Relaxed structures: R-3m MgCN2(11-20) on R-3 CaPtF6(10-11)

2 cells of MgCN2(11-20) on 2 of CaPtF6(10-11), with [2-201] along [01-1-1]; the film is strained by +4.2% and −4.5% in the plane and +0.3% along its normal. The learned potential PET-MAD placed the film on the substrate, for up to three pairs of terminations. DFT then relaxed up to 6 Å on each side of the interface, with the rest of the substrate held and the rest of the film rigid, and the same atoms of each slab alone.

The interface (24 C, 10 Ca, 60 F, 24 Mg, 48 N and 10 Pt atoms), relaxed in r2SCAN+rVV10:
176
Lattice="-2.5338 5.1922 0 -7.6013 -5.1922 0 0 0 53.76" pbc="T T F"
F -3.488 -2.348 7.087
F -7.087 -2.206 7.392
F -4.114 0.844 7.571
Ca -5.15 -1.13 7.992
F -9.098 0.367 8.285
F -3.74 3.59 8.333
Pt -4.99 2.211 8.629
F -1.608 1.298 8.729
F -6.246 0.644 8.947
Pt -7.408 -3.271 9.012
F -5.576 -2.771 9.48
F -3.381 -1.527 9.611
F -8.167 -1.677 9.854
F -4.084 1.515 10.187
F -7.472 -4.26 10.669
Ca -7.721 0.289 10.774
Ca -2.311 0.257 10.763
F -3.316 3.929 11.22
F -5.806 -0.92 11.304
F -6.769 1.979 11.967
F -1.69 1.96 12.056
F -8.571 -0.597 12.674
F -3.504 -0.597 12.674
Pt -5.068 -1.731 12.918
Pt -2.534 3.461 12.918
F -6.631 -2.866 13.163
F -4.098 2.327 13.163
F -5.923 -0.252 13.851
F -0.856 -0.252 13.851
F -4.359 -2.448 14.585
F -1.825 2.744 14.585
Ca -7.601 -3.709 15.024
Ca -5.068 1.483 15.024
F -8.31 0.222 15.463
F -3.242 0.222 15.463
F -6.746 -1.975 16.197
F -4.212 3.217 16.197
F -6.037 0.639 16.885
F -0.97 0.639 16.885
Pt -7.601 -0.495 17.129
Pt -2.534 -0.495 17.129
F -9.165 -1.629 17.373
F -4.098 -1.629 17.373
F -8.457 0.985 18.062
F -3.389 0.985 18.062
F -6.893 -1.212 18.796
F -1.825 -1.212 18.796
Ca -5.067 -2.473 19.235
Ca -2.534 2.719 19.235
F -8.31 -3.734 19.674
F -5.776 1.458 19.674
F -9.279 -0.738 20.407
F -4.212 -0.738 20.407
F -6.037 -3.317 21.096
F -3.504 1.876 21.096
Pt -7.601 -4.451 21.34
Pt -5.067 0.741 21.34
F -6.631 -0.393 21.584
F -1.564 -0.393 21.584
F -8.423 -2.94 22.234
F -5.848 2.26 22.285
F -9.484 -0.095 22.971
F -4.373 -0.083 22.965
F -5.777 -2.904 23.532
Ca -7.568 -1.242 23.536
Ca -2.418 -1.01 23.58
F -3.84 2.285 23.957
F -1.295 2.53 24.714
F -6.324 0.564 24.797
F -3.988 -1.731 25.19
Pt -5.154 -3.311 25.299
F -8.746 0.304 25.415
F -3.289 4.208 25.535
F -2.857 0.375 25.576
Pt -2.945 2.328 25.666
F -6.487 -1.974 25.755
Ca -5.018 -0.244 26.692
F -4.565 2.052 26.762
F -7.152 1.631 27.186
F -2.039 2.323 27.389
N -6.233 -1.244 28.493
N -3.535 -0.053 28.519
C -7.357 -0.748 28.67
C -2.407 -0.55 28.655
Mg -6.007 -3.329 28.798
Mg -3.506 2.095 28.771
N -3.851 4.154 28.827
N -8.426 -0.222 28.861
Mg -4.865 -0.602 30.206
N -4.963 1.595 30.244
N -7.493 -3.569 30.256
C -6.106 2.004 30.301
C -1.046 2.007 30.316
Mg -2.356 4.598 30.275
N -4.72 -2.782 30.352
N -2.2 2.387 30.387
N -6.278 -0.938 31.845
Mg -6.165 -3.155 31.94
C -7.438 -0.558 31.911
C -2.364 -0.58 31.922
N -3.527 -0.204 31.901
Mg -3.624 2.013 31.944
N -3.738 4.237 31.942
N -8.594 -0.178 31.978
N -7.565 -3.52 33.531
Mg -4.926 -0.555 33.528
N -5.042 1.645 33.519
C -6.193 2.046 33.541
N -4.811 -2.747 33.568
C -1.124 2.046 33.557
N -2.284 2.418 33.585
Mg -2.389 4.638 33.562
Mg -6.209 -3.141 35.178
N -6.345 -0.991 35.179
C -7.472 -0.54 35.179
C -2.405 -0.54 35.179
N -8.601 -0.093 35.181
N -3.534 -0.093 35.181
Mg -3.675 2.051 35.178
N -3.812 4.201 35.179
N -7.612 -3.587 36.805
N -4.801 -2.689 36.807
Mg -4.942 -0.545 36.805
N -5.079 1.605 36.805
C -6.205 2.056 36.805
C -1.138 2.056 36.805
N -2.267 2.503 36.807
Mg -2.408 4.647 36.805
Mg -6.209 -3.141 38.432
N -6.345 -0.991 38.432
C -7.472 -0.54 38.432
C -2.405 -0.54 38.432
N -8.601 -0.093 38.434
N -3.534 -0.093 38.434
Mg -3.675 2.051 38.432
N -3.812 4.201 38.432
N -7.612 -3.587 40.059
N -4.801 -2.689 40.061
Mg -4.942 -0.545 40.059
N -5.079 1.605 40.059
C -6.205 2.056 40.059
C -1.138 2.056 40.059
N -2.267 2.503 40.061
Mg -2.408 4.647 40.059
Mg -6.209 -3.141 41.685
N -6.345 -0.991 41.685
C -7.472 -0.54 41.685
C -2.405 -0.54 41.685
N -8.601 -0.093 41.687
N -3.534 -0.093 41.687
Mg -3.675 2.051 41.685
N -3.812 4.201 41.685
N -7.59 -3.535 43.336
N -4.828 -2.741 43.335
Mg -4.938 -0.543 43.262
N -5.057 1.657 43.336
C -6.209 2.055 43.332
C -1.141 2.055 43.332
N -2.294 2.451 43.335
Mg -2.404 4.65 43.262
N -6.341 -0.976 44.889
C -7.473 -0.541 44.889
C -2.406 -0.541 44.889
N -8.605 -0.105 44.888
N -3.538 -0.105 44.888
N -3.808 4.216 44.889
Mg -6.207 -3.138 45.083
Mg -3.673 2.054 45.083
Mg -4.937 -0.542 46.337
Mg -2.403 4.65 46.337
N -7.682 -3.753 46.646
N -4.733 -2.528 46.641
N -5.149 1.439 46.646
N -2.199 2.664 46.641
C -6.207 2.053 46.671
C -1.139 2.053 46.671

The slab of R-3 CaPtF6(10-11) alone (10 Ca, 60 F and 10 Pt atoms), relaxed in r2SCAN+rVV10:
80
Lattice="-2.5338 5.1922 0 -7.6013 -5.1922 0 0 0 33.6" pbc="T T F"
F -3.488 -2.348 6.755
F -7.087 -2.206 7.061
F -4.114 0.844 7.239
Ca -5.15 -1.13 7.66
F -9.098 0.367 7.953
F -3.74 3.59 8.001
Pt -4.99 2.211 8.297
F -1.608 1.298 8.397
F -6.246 0.644 8.616
Pt -7.408 -3.271 8.68
F -5.576 -2.771 9.148
F -3.381 -1.527 9.279
F -8.167 -1.677 9.522
F -4.084 1.515 9.854
F -7.472 -4.26 10.337
Ca -7.721 0.289 10.442
Ca -2.311 0.257 10.431
F -3.316 3.929 10.888
F -5.806 -0.92 10.972
F -6.769 1.979 11.635
F -1.69 1.96 11.724
F -8.571 -0.597 12.342
F -3.504 -0.597 12.342
Pt -5.068 -1.731 12.586
Pt -2.534 3.461 12.586
F -6.631 -2.866 12.831
F -4.098 2.327 12.831
F -5.923 -0.252 13.519
F -0.856 -0.252 13.519
F -4.359 -2.448 14.253
F -1.825 2.744 14.253
Ca -7.601 -3.709 14.692
Ca -5.068 1.483 14.692
F -8.31 0.222 15.131
F -3.242 0.222 15.131
F -6.746 -1.975 15.864
F -4.212 3.217 15.864
F -6.037 0.639 16.553
F -0.97 0.639 16.553
Pt -7.601 -0.495 16.797
Pt -2.534 -0.495 16.797
F -9.165 -1.629 17.041
F -4.098 -1.629 17.041
F -8.457 0.985 17.73
F -3.389 0.985 17.73
F -6.893 -1.212 18.463
F -1.825 -1.212 18.463
Ca -5.067 -2.473 18.903
Ca -2.534 2.719 18.903
F -8.31 -3.734 19.342
F -5.776 1.458 19.342
F -9.279 -0.738 20.075
F -4.212 -0.738 20.075
F -6.037 -3.317 20.764
F -3.504 1.876 20.764
Pt -7.601 -4.451 21.008
Pt -5.067 0.741 21.008
F -6.631 -0.393 21.252
F -1.564 -0.393 21.252
F -8.442 -2.953 21.873
F -5.897 2.221 21.963
F -4.33 -0.067 22.623
F -9.352 0.268 22.704
Ca -2.413 -1.281 23.147
Ca -7.823 -1.245 23.157
F -2.675 3.271 23.257
F -6.057 -2.506 23.737
F -1.969 0.678 24.071
F -6.753 0.527 24.329
F -4.565 1.776 24.468
Pt -2.726 2.273 24.908
F -3.893 -1.638 24.968
F -8.521 -2.298 25.171
Pt -5.144 -3.201 25.289
F -8.935 0.621 25.599
F -3.558 3.826 25.645
Ca -4.975 0.136 25.946
F -6.022 -1.83 26.334
F -3.033 1.198 26.522
F -6.642 1.36 26.822

The strained slab of R-3m MgCN2(11-20) alone (24 C, 24 Mg and 48 N atoms), relaxed in r2SCAN+rVV10:
96
Lattice="-2.5338 5.1922 0 -7.6013 -5.1922 0 0 0 32" pbc="T T F"
N -6.352 -1.187 6.975
C -7.414 -0.577 6.969
C -2.347 -0.576 6.969
N -8.475 0.035 6.999
N -3.408 0.035 6.999
N -3.819 4.006 6.975
Mg -6.153 -3.171 7.277
Mg -3.619 2.022 7.277
Mg -4.896 -0.568 8.537
Mg -2.362 4.624 8.537
N -7.561 -3.589 8.714
N -4.769 -2.739 8.742
N -5.027 1.603 8.714
C -6.165 2.028 8.727
C -1.098 2.028 8.727
N -2.236 2.453 8.742
N -6.285 -0.94 10.267
C -7.445 -0.559 10.28
C -2.377 -0.559 10.28
N -8.606 -0.177 10.289
N -3.538 -0.177 10.289
N -3.751 4.252 10.267
Mg -6.179 -3.155 10.354
Mg -3.645 2.037 10.354
N -7.568 -3.537 11.932
N -4.811 -2.76 11.949
Mg -4.921 -0.553 11.913
N -5.035 1.655 11.932
C -6.19 2.044 11.94
C -1.122 2.044 11.94
N -2.277 2.432 11.949
Mg -2.387 4.639 11.913
Mg -6.197 -3.147 13.562
N -6.333 -0.997 13.562
C -7.46 -0.547 13.562
C -2.393 -0.547 13.562
N -8.589 -0.099 13.564
N -3.522 -0.099 13.564
Mg -3.663 2.045 13.562
N -3.799 4.195 13.562
N -7.6 -3.593 15.189
N -4.788 -2.696 15.191
Mg -4.93 -0.551 15.188
N -5.066 1.599 15.189
C -6.193 2.05 15.189
C -1.126 2.05 15.189
N -2.255 2.497 15.191
Mg -2.396 4.641 15.188
Mg -6.197 -3.147 16.815
N -6.333 -0.997 16.815
C -7.46 -0.547 16.815
C -2.393 -0.547 16.815
N -8.589 -0.099 16.817
N -3.522 -0.099 16.817
Mg -3.663 2.045 16.815
N -3.799 4.195 16.815
N -7.6 -3.593 18.442
N -4.788 -2.696 18.444
Mg -4.93 -0.551 18.442
N -5.066 1.599 18.442
C -6.193 2.05 18.442
C -1.126 2.05 18.442
N -2.255 2.497 18.444
Mg -2.396 4.641 18.442
Mg -6.197 -3.147 20.069
N -6.333 -0.997 20.069
C -7.46 -0.547 20.069
C -2.393 -0.547 20.069
N -8.589 -0.099 20.071
N -3.522 -0.099 20.071
Mg -3.663 2.045 20.069
N -3.799 4.195 20.069
Mg -4.926 -0.549 21.646
Mg -2.392 4.643 21.646
N -7.578 -3.541 21.719
N -4.816 -2.747 21.718
N -5.044 1.651 21.719
C -6.197 2.048 21.715
C -1.129 2.048 21.715
N -2.282 2.445 21.718
N -6.329 -0.983 23.273
C -7.461 -0.548 23.273
C -2.393 -0.548 23.273
N -8.593 -0.111 23.271
N -3.526 -0.111 23.271
N -3.796 4.21 23.273
Mg -6.195 -3.144 23.466
Mg -3.661 2.048 23.466
Mg -4.925 -0.549 24.721
Mg -2.391 4.644 24.721
N -7.67 -3.759 25.029
N -4.721 -2.535 25.024
N -5.137 1.433 25.029
N -2.187 2.658 25.024
C -6.194 2.046 25.054
C -1.127 2.046 25.054
